Relaxed point defects in Cd2GeO4 (Pnma)

Each is one defect in a periodic cell, named by the atoms that it adds and removes. Nearby atoms may have rearranged, and its site needn't be the most stable one. Unless it was free, the lattice is the bulk crystal's, which may come from another functional.

Ge in place of one O atom (Cd32Ge17O63, charge +2), loosely relaxed in r2SCAN:
112
Lattice="0 -6.5961 -10.4409 0 6.5961 -10.4409 11.1793 -6.5961 0" pbc="T T T"
Cd 5.569 -3.319 -18.265
Cd 2.445 -1.673 -18.219
Cd 8.743 -4.827 -18.029
O 0.519 -1.638 -17.183
O 9.303 -6.852 -17.133
O 6.68 -4.938 -17.062
O 3.747 -3.072 -16.786
O 3.733 -0.28 -16.818
O 1.058 1.709 -16.8
O 6.135 -1.681 -16.747
Ge 4.504 -1.664 -15.984
Cd 11.153 -6.559 -15.673
Cd 3.189 -4.972 -15.723
Cd 0.064 -3.284 -15.607
Cd 8.055 -1.589 -15.582
Ge 6.738 -4.909 -15.304
O 7.537 -6.309 -14.529
O 5.106 -4.968 -14.532
O 7.475 -3.512 -14.478
O 10.149 -8.271 -14.413
O 4.529 -1.632 -14.233
O 1.812 0.204 -14.187
O 1.874 2.975 -14.237
O 10.632 -4.932 -14.13
O 1.921 -3.583 -14.12
Ge 1.185 -5.02 -13.394
Ge 1.088 1.619 -13.385
Cd 5.765 -6.609 -13.111
Cd 5.615 -3.272 -13.066
Cd 2.462 -1.623 -13.108
Cd 5.603 0.054 -13.081
Cd 8.767 -4.945 -12.965
Ge 10.122 -8.289 -12.653
Ge 10.119 -1.605 -12.739
O 0.66 5.039 -12.121
O 9.249 -0.239 -12.014
O 9.322 -6.89 -11.879
O 9.445 -3.011 -11.877
O 0.57 -1.705 -11.874
O 6.698 1.72 -11.862
O 9.377 -9.7 -11.83
O 6.7 -4.937 -11.841
O 1.183 -5.212 -11.599
O 3.777 -2.955 -11.642
O 6.149 -1.588 -11.578
O 3.766 -0.171 -11.618
O 1.06 1.671 -11.626
O 3.72 3.515 -11.637
O 5.953 -8.064 -11.482
O 3.224 -6.962 -11.325
Ge 1.39 -6.981 -10.778
Ge 4.522 -1.555 -10.808
Ge 4.347 -8.286 -10.734
Cd 3.131 1.645 -10.474
Cd 8.043 -8.262 -10.385
Cd 3.204 -4.602 -10.38
Cd 7.967 -1.883 -10.434
Cd 0.006 0.015 -10.416
Cd 0.017 3.321 -10.411
Cd 0.053 -3.268 -10.298
Ge 6.702 -5.049 -10.086
Cd 9.874 0.359 -10.062
Ge 6.741 1.678 -10.108
O 5.053 -5.055 -9.36
O 7.643 0.29 -9.406
O 7.44 -10.111 -9.26
O 7.446 -6.426 -9.253
O 7.423 -3.643 -9.254
O 5.119 1.578 -9.342
O 10.087 -8.201 -9.217
O 9.976 -1.733 -9.212
O 4.568 -1.653 -9.055
O 4.408 -8.279 -8.987
O 1.887 0.28 -8.971
O 1.86 3.09 -8.99
O 10.659 -4.926 -8.904
O 1.872 -3.541 -8.945
O 10.721 -11.446 -8.749
Ge 1.12 1.674 -8.161
Ge 1.319 -5.15 -8.129
Cd 2.472 -1.635 -7.874
Cd 5.614 -6.648 -7.8
Cd 5.572 -3.337 -7.841
Cd 5.66 -0.014 -7.838
Cd 8.731 -4.941 -7.741
Ge 10.084 -8.18 -7.463
Ge 10.043 -1.694 -7.447
O 0.55 -1.597 -6.733
O 9.297 -9.543 -6.617
O 9.344 -6.78 -6.639
O 6.649 -4.946 -6.645
O 9.344 -3.085 -6.589
O 3.776 -3.038 -6.374
O 6.195 -1.65 -6.362
O 3.794 -0.241 -6.399
O 1.125 1.699 -6.403
Ge 4.563 -1.638 -5.605
Cd 3.106 -4.966 -5.306
Cd 0.004 -3.284 -5.238
Cd 0.028 0.035 -5.24
Cd 8.085 -1.643 -5.135
Ge 6.658 -4.904 -4.892
O 7.439 -6.291 -4.08
O 5.025 -4.907 -4.135
O 7.405 -3.502 -4.06
O 10.137 -8.224 -4.038
O 4.618 -1.609 -3.834
O 1.942 0.211 -3.805
O 10.716 -4.978 -3.648
Cd 2.552 -1.768 -2.95
Cd 8.718 -4.869 -2.652
Cd 5.585 -3.282 -2.586

Ge in place of one O atom (Cd32Ge17O63, charge +4), loosely relaxed in r2SCAN:
112
Lattice="0 -6.5961 -10.4409 0 6.5961 -10.4409 11.1793 -6.5961 0" pbc="T T T"
Cd 8.719 -4.931 -18.265
Cd 5.534 -3.367 -18.268
Cd 2.332 -1.962 -18.306
O 6.666 -4.967 -17.151
O 0.495 -1.595 -17.24
O 9.318 -6.774 -17.15
O 3.698 -3.045 -16.851
O 3.697 -0.25 -16.796
O 1.125 1.672 -16.817
O 6.149 -1.828 -16.657
Ge 4.484 -1.681 -16.017
Cd 11.155 -6.58 -15.669
Cd 3.135 -4.966 -15.717
Cd 8.121 -1.701 -15.459
Ge 6.736 -4.933 -15.4
O 7.533 -6.343 -14.645
O 5.1 -4.951 -14.631
O 10.139 -8.281 -14.529
O 7.491 -3.574 -14.529
O 4.495 -1.612 -14.28
O 10.669 -4.928 -14.174
O 1.859 -3.55 -14.238
O 1.862 0.259 -14.225
O 1.867 3.061 -14.161
Ge 1.091 -4.937 -13.431
Ge 1.104 1.64 -13.393
Cd 5.79 -6.672 -13.271
Cd 2.462 -1.625 -13.157
Cd 8.79 -4.984 -13.056
Cd 5.64 -3.271 -13.132
Cd 5.597 0.047 -13.103
Ge 10.138 -8.312 -12.777
Ge 10.026 -1.674 -12.718
O 6.749 -4.994 -12.088
O 9.391 -9.723 -11.952
O 9.349 -6.922 -11.98
O 0.574 -1.722 -11.978
O 9.201 -0.279 -11.964
O 9.291 -3.074 -11.893
O 6.603 1.733 -11.876
O 0.469 5 -11.935
O 1.056 -5.007 -11.656
O 3.809 -2.968 -11.689
O 6.115 -8.167 -11.552
O 6.148 -1.606 -11.613
O 3.771 -0.181 -11.624
O 1.104 1.648 -11.638
Ge 4.534 -1.576 -10.823
Ge 4.672 -7.836 -10.569
O 4.749 -5.966 -10.565
Cd 2.966 -4.601 -10.629
Cd 8.134 -8.4 -10.532
Cd 11.139 -6.64 -10.515
Cd 11.176 -3.304 -10.487
Cd 10.949 0.021 -10.536
Cd 3.082 1.608 -10.477
Cd 11.153 -9.929 -10.439
Ge 6.52 -5.238 -10.386
Cd 7.973 -1.705 -10.425
Ge 6.644 1.657 -10.121
O 7.447 -6.466 -9.528
O 6.862 -3.789 -9.427
O 4.996 1.692 -9.38
O 7.393 -10.129 -9.296
O 10.098 -8.318 -9.28
O 9.996 -1.688 -9.291
O 7.405 0.245 -9.34
O 4.499 -1.697 -9.067
O 1.809 2.922 -9.05
O 10.569 -4.981 -9.001
O 1.855 -3.531 -8.981
O 1.762 0.169 -9.034
O 10.794 -11.726 -8.918
O 4.583 -7.907 -8.76
O 2.324 -6.263 -8.708
Ge 1.009 1.55 -8.212
Ge 4.103 -6.14 -8.05
Ge 1.19 -4.938 -8.111
Cd 8.674 -4.667 -7.99
Cd 2.438 -1.601 -7.872
Cd 5.612 -0.062 -7.854
Cd 5.405 -3.418 -7.778
Ge 10.038 -8.266 -7.526
Cd 6.946 -6.958 -7.511
Ge 10.034 -1.571 -7.534
O 9.114 -6.881 -6.855
O 9.341 -9.68 -6.696
O 9.282 -2.982 -6.738
O 0.471 -1.567 -6.74
O 6.754 -4.899 -6.643
O 1.033 1.646 -6.459
O 3.635 -3.022 -6.352
O 3.736 -0.232 -6.395
O 6.078 -1.733 -6.328
Ge 4.455 -1.636 -5.562
Cd 11.156 -3.306 -5.28
Cd 3.125 -4.878 -5.155
Cd 0.013 -3.288 -5.24
Cd 8.049 -1.657 -5.225
Cd 0.021 0 -5.221
Ge 6.731 -4.868 -4.875
O 7.431 -6.33 -4.129
O 5.082 -4.853 -4.138
O 10.148 -8.245 -4.031
O 7.467 -3.489 -4.03
O 4.473 -1.627 -3.785
O 10.644 -4.975 -3.748
O 1.901 0.255 -3.738
Cd 2.362 -1.641 -2.699
Cd 8.702 -4.966 -2.598
Cd 5.578 -3.227 -2.59
O 3.464 -2.249 -0.851

Ge in place of one O atom (Cd32Ge17O63, charge -2), loosely relaxed in r2SCAN:
112
Lattice="0 -6.5961 -10.4409 0 6.5961 -10.4409 11.1793 -6.5961 0" pbc="T T T"
Cd 5.701 -3.264 -18.278
Cd 8.739 -4.939 -18.191
Cd 2.425 -2.003 -18.11
O 9.29 -6.846 -17.09
O 6.688 -4.935 -17.074
O 0.442 -1.722 -17.064
O 6.148 -1.603 -16.766
O 0.981 1.77 -16.787
O 3.831 -3.097 -16.746
O 3.744 -0.25 -16.734
Ge 4.537 -1.637 -15.973
Cd 11.178 -6.565 -15.669
Cd 3.129 -4.975 -15.683
Cd 8.039 -1.618 -15.604
Ge 6.714 -4.916 -15.32
O 5.08 -4.956 -14.569
O 10.075 -8.229 -14.457
O 7.499 -6.314 -14.531
O 7.453 -3.519 -14.497
O 1.82 -3.52 -14.261
O 4.533 -1.672 -14.215
O 1.858 0.28 -14.19
O 1.875 3.092 -14.183
O 10.652 -4.93 -14.12
Ge 1.06 -4.902 -13.419
Ge 1.117 1.692 -13.383
Cd 5.723 -6.646 -13.107
Cd 2.434 -1.635 -13.142
Cd 5.598 -0.007 -13.06
Cd 8.748 -4.928 -12.977
Cd 5.595 -3.322 -13.036
Ge 10.059 -8.245 -12.704
Ge 10.057 -1.676 -12.701
O 0.523 -1.617 -11.97
O 0.52 4.956 -12.008
O 9.315 -9.647 -11.894
O 9.296 -6.845 -11.899
O 6.716 -4.936 -11.865
O 9.337 -3.067 -11.856
O 9.264 -0.27 -11.918
O 6.661 1.624 -11.852
O 3.94 -6.855 -11.772
O 0.956 -4.847 -11.688
O 6.227 -8.33 -11.623
O 3.708 -3 -11.634
O 3.74 -0.221 -11.613
O 1.085 1.693 -11.625
O 3.764 3.554 -11.592
O 6.116 -1.657 -11.54
Ge 4.593 -8.237 -10.839
Ge 4.477 -1.621 -10.793
Cd 3.152 -4.849 -10.592
Cd 11.136 -6.556 -10.487
Cd 11.006 0.078 -10.46
Cd 3.158 1.648 -10.507
Cd 11.16 -9.841 -10.389
Cd 8.041 -8.25 -10.357
Cd 8.035 -1.67 -10.378
Cd 0.127 3.409 -10.372
Ge 6.742 -4.932 -10.106
Ge 6.71 1.627 -10.095
O 5.108 -4.838 -9.385
O 7.506 -10.184 -9.301
Ge 2.145 -6.756 -9.27
O 7.438 -6.35 -9.286
O 7.515 -3.549 -9.282
O 7.442 0.22 -9.28
O 5.076 1.652 -9.335
O 10.06 -8.178 -9.228
O 10.026 -1.686 -9.208
O 4.775 -8.296 -9.098
O 4.517 -1.625 -9.041
O 1.794 0.114 -9.024
O 1.933 2.851 -8.973
O 10.584 -11.475 -8.903
O 10.637 -4.941 -8.937
O 1.696 -3.417 -8.926
Ge 1.084 1.507 -8.182
Ge 1.097 -4.946 -8.139
Cd 5.448 -6.535 -7.874
Cd 5.64 -3.265 -7.856
Cd 2.446 -1.683 -7.859
Cd 8.711 -4.959 -7.779
Cd 5.58 0.026 -7.828
Ge 10.059 -8.214 -7.474
Ge 10.02 -1.663 -7.457
O 9.278 -9.599 -6.667
O 9.31 -6.81 -6.655
O 9.226 -3.059 -6.663
O 0.506 -1.597 -6.701
O 6.641 -4.956 -6.649
O 3.764 -3.064 -6.404
O 3.723 -0.252 -6.384
O 1.084 1.622 -6.427
O 6.13 -1.621 -6.336
Ge 4.488 -1.658 -5.589
Cd 3.082 -4.932 -5.31
Cd 11.144 -9.848 -5.188
Cd 11.163 -6.6 -5.199
Cd 11.065 -3.348 -5.219
Cd 8.031 -1.649 -5.146
Ge 6.669 -4.951 -4.896
O 7.433 -6.333 -4.063
O 5.03 -4.964 -4.142
O 7.42 -3.551 -4.077
O 10.051 -8.242 -4.017
O 4.523 -1.665 -3.843
O 1.833 0.282 -3.761
O 10.594 -4.958 -3.736
Cd 5.546 -3.339 -2.634
Cd 2.484 -1.595 -2.632
Cd 8.697 -4.931 -2.546

Ge in place of one O atom (Cd32Ge17O63, charge -4), loosely relaxed in r2SCAN:
112
Lattice="0 -6.5961 -10.4409 0 6.5961 -10.4409 11.1793 -6.5961 0" pbc="T T T"
Cd 2.447 -1.518 -18.365
Cd 8.786 -4.96 -18.287
Cd 5.613 -3.309 -18.292
O 0.486 -1.994 -17.462
O 8.974 -7.044 -17.354
O 6.729 -4.938 -17.098
O 3.875 -0.291 -16.864
O 3.796 -3.098 -16.826
O 6.208 -1.721 -16.746
Ge 1.03 0.767 -16.538
Ge 4.551 -1.697 -16.024
Cd 3.174 -4.941 -15.744
Cd 0.062 -3.182 -15.682
Cd 8.122 -1.7 -15.594
Cd 9.971 -6.137 -15.448
Ge 6.793 -4.938 -15.344
O 7.724 -6.299 -14.623
O 5.155 -5.074 -14.598
O 10.014 -8.233 -14.457
O 7.449 -3.54 -14.45
O 4.535 -1.696 -14.262
O 1.902 -3.482 -14.242
O 1.89 3.165 -14.037
O 2.188 0.408 -13.805
O 10.653 -4.863 -13.698
Ge 1.123 -4.887 -13.463
Ge 1.191 1.726 -13.238
Cd 5.692 -6.655 -13.073
Cd 5.526 -3.365 -13.081
Cd 2.462 -1.611 -13.089
Cd 5.582 -0.052 -13.044
Cd 8.68 -4.878 -12.78
Ge 10.103 -1.694 -12.762
Ge 10.031 -8.226 -12.699
O 0.503 -1.588 -11.978
O 9.323 -0.258 -12.025
O 0.543 4.968 -11.978
O 9.327 -9.657 -11.898
O 6.667 1.627 -11.891
O 9.251 -6.868 -11.839
O 6.623 -4.976 -11.831
O 9.313 -2.992 -11.831
O 1.076 -4.898 -11.72
O 6.174 -8.276 -11.555
O 3.814 -6.842 -11.638
O 3.714 -3.071 -11.602
O 6.139 -1.746 -11.56
O 3.78 3.536 -11.583
O 3.818 -0.269 -11.522
O 1.14 1.732 -11.461
Ge 4.531 -8.248 -10.795
Ge 4.521 -1.708 -10.766
Cd 3.11 -4.974 -10.521
Cd 0.057 -3.237 -10.479
Cd 3.167 1.622 -10.469
Cd 11.176 -6.531 -10.439
Cd 8.046 -1.658 -10.413
Cd 0.114 3.392 -10.374
Cd 8.07 -8.268 -10.345
Ge 6.668 -4.957 -10.066
Ge 6.694 1.643 -10.136
O 7.438 0.231 -9.359
O 7.451 -10.157 -9.316
O 1.812 -6.37 -9.264
O 7.454 -6.357 -9.275
O 5.034 -4.968 -9.325
O 7.43 -3.557 -9.27
O 10.04 -1.667 -9.319
O 5.078 1.639 -9.338
O 10.574 -11.512 -9.156
O 10.129 -8.19 -9.246
O 4.545 -8.237 -9.04
O 1.819 -3.589 -9.042
O 4.542 -1.694 -9.009
O 1.853 0.227 -8.953
O 1.997 3.031 -8.952
O 10.694 -4.887 -8.897
Ge 1.011 -5.033 -8.248
Ge 1.161 1.674 -8.147
Cd 2.44 -1.709 -7.937
Cd 5.651 -6.634 -7.813
Cd 8.753 -4.983 -7.785
Cd 5.577 -3.336 -7.793
Cd 5.657 -0.014 -7.849
Ge 10 -1.756 -7.555
Ge 10.083 -8.24 -7.486
O 9.234 -9.616 -6.76
O 9.35 -6.831 -6.658
O 9.257 -3.134 -6.657
O 0.542 -1.641 -6.742
O 6.695 -4.964 -6.62
O 3.73 -3.009 -6.382
O 3.74 -0.211 -6.423
O 1.11 1.628 -6.392
O 6.105 -1.635 -6.324
Ge 4.464 -1.601 -5.584
Cd 0.203 -3.453 -5.326
Cd 3.171 -4.88 -5.193
Cd 7.983 -1.84 -5.218
Cd 0.029 -0.016 -5.223
Ge 6.724 -5.025 -4.865
O 10.194 -8.346 -4.077
O 7.467 -6.421 -4.055
O 5.087 -4.993 -4.123
O 7.449 -3.62 -4.027
O 10.668 -4.894 -3.783
O 4.553 -1.638 -3.827
O 1.906 0.3 -3.795
Cd 8.762 -4.941 -2.567
Cd 5.549 -3.339 -2.621
Cd 2.489 -1.56 -2.639
Cd 11.11 -6.567 -0.114

Ge in place of one O atom (Cd32Ge17O63, charge +3, atomic moments summing to 0.7 μB), loosely relaxed in r2SCAN:
112
Lattice="0 -6.5961 -10.4409 0 6.5961 -10.4409 11.1793 -6.5961 0" pbc="T T T"
O 4.4 -1.69 -19.409
Cd 5.588 -3.312 -18.256
Cd 2.476 -1.822 -18.171
Cd 8.684 -4.823 -18.006
O 9.325 -6.833 -17.157
O 0.537 -1.615 -17.207
O 6.645 -4.946 -17.05
O 3.785 -3.096 -16.751
O 3.717 -0.302 -16.837
O 1.083 1.664 -16.829
O 6.152 -1.669 -16.738
Ge 4.522 -1.657 -15.978
Cd 11.143 -6.588 -15.657
Cd 3.198 -4.99 -15.694
Cd 0.057 -3.295 -15.627
Cd 8.08 -1.585 -15.566
Ge 6.731 -4.909 -15.293
O 7.55 -6.308 -14.537
O 5.11 -4.973 -14.502
O 7.479 -3.508 -14.482
O 10.135 -8.281 -14.44
O 10.635 -4.939 -14.153
O 4.538 -1.617 -14.23
O 1.821 0.218 -14.215
O 1.857 2.987 -14.247
O 1.914 -3.585 -14.128
Ge 1.17 -5.014 -13.398
Ge 1.088 1.617 -13.395
Cd 5.797 -6.626 -13.112
Cd 5.628 -3.262 -13.063
Cd 2.468 -1.611 -13.134
Cd 5.624 0.056 -13.078
Cd 8.769 -4.927 -12.974
Ge 10.105 -8.271 -12.682
Ge 10.137 -1.571 -12.7
O 9.236 -0.213 -12.016
O 0.663 5.102 -11.988
O 9.311 -6.878 -11.894
O 9.465 -2.998 -11.875
O 0.564 -1.678 -11.918
O 6.693 1.732 -11.858
O 9.374 -9.685 -11.849
O 6.705 -4.934 -11.835
O 3.77 -2.924 -11.666
O 1.17 -5.176 -11.589
O 6.15 -1.583 -11.567
O 3.769 -0.156 -11.629
O 1.056 1.673 -11.639
O 3.695 3.542 -11.636
O 5.941 -8.057 -11.463
O 3.214 -6.933 -11.267
Ge 4.518 -1.536 -10.811
Ge 4.339 -8.282 -10.715
Ge 1.405 -6.889 -10.725
Cd 3.29 -4.61 -10.464
Cd 3.124 1.644 -10.486
Cd 8.048 -8.27 -10.388
Cd 11.169 -6.584 -10.434
Cd 0.061 -3.25 -10.386
Cd 7.963 -1.902 -10.431
Cd 0.004 3.296 -10.397
Ge 6.722 -5.058 -10.081
Cd 9.784 0.384 -10.056
Ge 6.719 1.678 -10.106
O 7.606 0.283 -9.393
O 7.444 -10.121 -9.256
O 5.07 -5.06 -9.35
O 5.1 1.591 -9.337
O 10.108 -8.235 -9.226
O 7.46 -6.438 -9.249
O 7.44 -3.653 -9.245
O 10.006 -1.698 -9.236
O 4.544 -1.664 -9.059
O 1.916 -3.609 -8.999
O 1.874 0.237 -8.984
O 1.853 3.039 -9.001
O 10.652 -4.954 -8.9
O 10.655 -11.379 -8.784
Ge 1.115 1.626 -8.163
Ge 1.174 -5.03 -8.146
Cd 2.49 -1.638 -7.866
Cd 5.63 -6.655 -7.797
Cd 5.587 -3.331 -7.84
Cd 5.616 -0.012 -7.831
Cd 8.736 -4.957 -7.725
Ge 10.098 -8.208 -7.472
Ge 10.058 -1.68 -7.468
O 0.567 -1.65 -6.744
O 9.321 -9.564 -6.601
O 9.373 -6.806 -6.64
O 6.656 -4.946 -6.646
O 9.359 -3.071 -6.615
O 3.766 -3.052 -6.376
O 6.175 -1.651 -6.359
O 3.775 -0.256 -6.38
O 1.136 1.684 -6.405
Ge 4.549 -1.654 -5.589
Cd 3.134 -4.983 -5.296
Cd 0.006 -3.288 -5.222
Cd 8.077 -1.639 -5.161
Cd 0.051 0.017 -5.246
Ge 6.665 -4.9 -4.893
O 7.452 -6.285 -4.083
O 5.035 -4.908 -4.132
O 7.402 -3.49 -4.067
O 10.194 -8.213 -3.998
O 4.599 -1.615 -3.819
O 1.934 0.2 -3.771
O 10.71 -4.98 -3.662
Cd 2.531 -1.77 -2.906
Cd 8.713 -4.851 -2.666
Cd 5.578 -3.278 -2.584

Ge in place of one O atom (Cd32Ge17O63, charge -1, atomic moments summing to 0.7 μB), loosely relaxed in r2SCAN:
112
Lattice="0 -6.5961 -10.4409 0 6.5961 -10.4409 11.1793 -6.5961 0" pbc="T T T"
Cd 5.744 -3.275 -18.256
Cd 8.751 -4.942 -18.188
Cd 2.522 -2.01 -18.084
O 9.311 -6.845 -17.094
O 6.701 -4.955 -17.059
O 0.475 -1.706 -17.116
O 6.173 -1.601 -16.752
O 1.023 1.738 -16.818
O 3.885 -3.115 -16.721
O 3.75 -0.277 -16.729
Ge 4.57 -1.645 -15.951
Cd 3.136 -4.984 -15.691
Cd 11.153 -3.281 -15.656
Cd 0.014 0.017 -15.668
Cd 8.057 -1.617 -15.597
Ge 6.709 -4.931 -15.304
O 5.074 -4.955 -14.551
O 10.089 -8.239 -14.464
O 7.48 -6.328 -14.504
O 7.451 -3.527 -14.494
O 1.833 -3.505 -14.277
O 4.554 -1.655 -14.198
O 1.856 0.282 -14.192
O 1.866 3.09 -14.193
O 10.647 -4.936 -14.13
Ge 1.083 -4.888 -13.429
Ge 1.109 1.693 -13.385
Cd 5.658 -6.621 -13.076
Cd 2.444 -1.625 -13.144
Cd 5.615 0.015 -13.051
Cd 8.736 -4.945 -12.973
Cd 5.613 -3.304 -13.032
Ge 10.072 -8.25 -12.709
Ge 10.03 -1.698 -12.723
O 0.533 -1.608 -11.967
O 9.213 -0.286 -11.966
O 0.487 4.952 -12.029
O 9.34 -9.655 -11.892
O 9.297 -6.857 -11.901
O 9.31 -3.077 -11.859
O 6.668 1.654 -11.852
O 6.68 -4.939 -11.849
O 1.027 -4.821 -11.689
O 6.191 -8.294 -11.606
O 3.881 -6.815 -11.644
O 3.72 -2.979 -11.64
O 3.748 -0.199 -11.61
O 1.083 1.704 -11.628
O 3.745 3.578 -11.582
O 6.121 -1.637 -11.536
Ge 4.574 -8.237 -10.794
Ge 4.482 -1.6 -10.794
Cd 3.122 -4.82 -10.598
Cd 11.131 -6.538 -10.492
Cd 3.155 1.655 -10.494
Cd 8.043 -8.25 -10.372
Cd 0.025 -3.217 -10.387
Cd 8.021 -1.693 -10.37
Cd 0.126 3.422 -10.383
Ge 6.677 -4.952 -10.094
Ge 6.716 1.632 -10.095
Ge 1.962 -6.901 -9.367
O 5.03 -4.895 -9.369
O 7.517 -10.179 -9.302
O 7.41 -6.355 -9.281
O 7.436 -3.561 -9.271
O 7.459 0.226 -9.287
O 5.085 1.656 -9.329
O 10.072 -8.179 -9.237
O 10.021 -1.665 -9.223
O 4.762 -8.307 -9.054
O 1.835 -3.522 -8.981
O 4.514 -1.629 -9.041
O 1.785 0.119 -9.019
O 1.929 2.866 -8.962
O 10.62 -11.435 -8.896
O 10.633 -4.92 -8.945
Ge 1.133 -4.996 -8.162
Ge 1.076 1.517 -8.18
Cd 2.447 -1.698 -7.878
Cd 5.484 -6.559 -7.839
Cd 8.705 -4.955 -7.788
Cd 5.597 -3.274 -7.842
Cd 5.585 0.019 -7.827
Ge 10.062 -8.214 -7.482
Ge 10.034 -1.662 -7.47
O 9.279 -9.598 -6.675
O 9.333 -6.802 -6.663
O 9.249 -3.057 -6.67
O 0.517 -1.628 -6.723
O 6.635 -4.944 -6.65
O 3.75 -3.057 -6.388
O 3.721 -0.254 -6.39
O 1.081 1.617 -6.425
O 6.12 -1.627 -6.322
Ge 4.479 -1.649 -5.573
Cd 3.093 -4.94 -5.297
Cd 11.09 -3.339 -5.237
Cd 8.036 -1.636 -5.15
Cd 0.008 -0.02 -5.198
Ge 6.665 -4.934 -4.896
O 7.434 -6.318 -4.074
O 5.03 -4.947 -4.136
O 7.412 -3.532 -4.078
O 10.057 -8.259 -4.038
O 4.497 -1.642 -3.821
O 1.855 0.286 -3.752
O 10.616 -4.957 -3.731
Cd 8.696 -4.912 -2.577
Cd 5.541 -3.318 -2.627
Cd 2.46 -1.603 -2.618
Cd 10.884 -6.442 -0.099

Ge in place of one Cd atom (Cd31Ge17O64, charge +2), loosely relaxed in r2SCAN:
112
Lattice="0 -6.5961 -10.4409 0 6.5961 -10.4409 11.1793 -6.5961 0" pbc="T T T"
Cd 2.407 -1.688 -18.392
Cd 8.71 -4.947 -18.224
Cd 5.545 -3.258 -18.212
O 0.521 -1.61 -17.182
O 9.302 -6.833 -17.105
O 6.602 -4.949 -17.089
O 3.61 -2.813 -16.783
O 6.031 -1.524 -16.754
O 1.438 1.65 -16.754
O 3.745 0.132 -16.604
Ge 4.419 -1.454 -15.962
Cd 11.163 -6.587 -15.708
Cd 3.111 -4.948 -15.721
Cd 8.007 -1.615 -15.606
Ge 6.671 -4.95 -15.334
O 5.022 -4.95 -14.599
O 10.102 -8.231 -14.484
O 7.437 -6.355 -14.54
O 7.436 -3.544 -14.541
O 2.156 0.379 -14.403
O 10.801 -4.947 -14.2
O 1.819 -3.556 -14.216
O 4.492 -1.601 -14.219
Ge 1.262 1.648 -13.467
Ge 1.049 -4.947 -13.397
Cd 5.606 -6.607 -13.069
Cd 5.607 -3.291 -13.068
Cd 2.48 -1.704 -13.1
Cd 8.763 -4.947 -13.049
Cd 5.555 0.009 -12.977
Ge 10.092 -8.252 -12.723
Ge 10.092 -1.641 -12.722
O 0.563 -1.629 -11.989
O 0.562 4.927 -11.989
O 9.351 -9.654 -11.9
O 9.353 -6.831 -11.933
O 6.709 -4.949 -11.908
O 9.351 -3.062 -11.933
O 9.352 -0.238 -11.9
O 6.628 1.649 -11.803
O 1.167 1.649 -11.732
O 3.745 -6.832 -11.616
O 1.049 -4.947 -11.633
O 3.745 -3.065 -11.617
O 3.717 -0.273 -11.571
O 3.718 3.568 -11.571
O 6.123 -8.228 -11.513
O 6.123 -1.67 -11.512
Ge 4.484 -8.22 -10.768
Ge 4.483 -1.678 -10.769
Cd 11.167 -6.579 -10.48
Cd 3.159 -4.949 -10.542
Cd 11.168 -3.313 -10.479
Cd 3.155 1.648 -10.488
Cd 8.062 -8.265 -10.393
Cd 0.025 -6.583 -10.402
Cd 0.025 -3.31 -10.401
Cd 8.062 -1.629 -10.393
Ge 6.751 -4.948 -10.153
Ge 6.658 1.65 -10.035
O 5.102 -4.949 -9.407
O 7.421 -10.132 -9.25
O 7.493 -6.344 -9.319
O 7.491 -3.55 -9.319
O 10.117 -1.631 -9.251
O 7.421 0.239 -9.252
O 5.026 1.649 -9.264
O 10.118 -8.262 -9.25
O 4.493 -8.216 -9.006
O 1.949 -6.352 -8.972
O 10.629 -4.946 -8.954
O 1.951 -3.543 -8.973
O 4.49 -1.681 -9.006
O 1.831 0.256 -9.034
O 1.833 3.042 -9.035
O 10.772 -11.543 -8.749
Ge 1.086 1.65 -8.206
Ge 1.276 -4.946 -8.113
Cd 2.404 -1.611 -7.952
Cd 5.637 -6.576 -7.906
Cd 5.634 -3.322 -7.907
Cd 8.719 -4.946 -7.772
Cd 5.543 -0.043 -7.774
Ge 10.052 -8.26 -7.493
Ge 10.054 -1.632 -7.494
O 9.3 -9.656 -6.664
O 9.309 -6.855 -6.676
O 9.308 -3.036 -6.677
O 0.519 -1.688 -6.741
O 6.635 -4.948 -6.639
O 1.114 1.65 -6.446
O 6.031 -1.776 -6.315
O 3.609 -0.487 -6.343
O 3.746 -3.432 -6.164
Ge 4.419 -1.844 -5.522
Cd 11.161 -9.903 -5.267
Cd 11.177 -6.595 -5.242
Ge 3.144 -4.948 -5.173
Cd 11.176 -3.297 -5.241
Cd 8.006 -1.685 -5.166
Ge 6.531 -4.948 -4.893
O 4.807 -4.948 -4.187
O 10.102 -8.258 -4.043
O 7.267 -6.334 -4.048
O 2.158 -3.68 -3.963
O 7.267 -3.562 -4.049
O 4.491 -1.7 -3.779
O 1.818 0.256 -3.774
O 10.595 -4.947 -3.726
Cd 2.48 -1.596 -2.659
Cd 8.667 -4.947 -2.562
Cd 5.553 -3.308 -2.538
